Relaxed crystal structures

CsSrP (Pnma), relaxed in r2SCAN:
{"group": "Pnma", "cell": {"a": 9.251, "b": 5.295, "c": 8.689}, "sites": [["Cs", "4c", 0.0125, 0.25, 0.1575], ["Sr", "4c", 0.1473, 0.25, 0.5806], ["P", "4c", 0.3157, 0.25, 0.8916]]}

Sr2(O2)F2 (C2/m), relaxed in r2SCAN:
{"group": "C2/m", "cell": {"a": 12.835, "b": 3.623, "c": 4.472, "beta": 108.12}, "sites": [["Sr", "4i", 0.6356, 0, 0.1467], ["O", "4i", 0.004, 0, 0.8347], ["F", "4i", 0.274, 0, 0.2726]]}
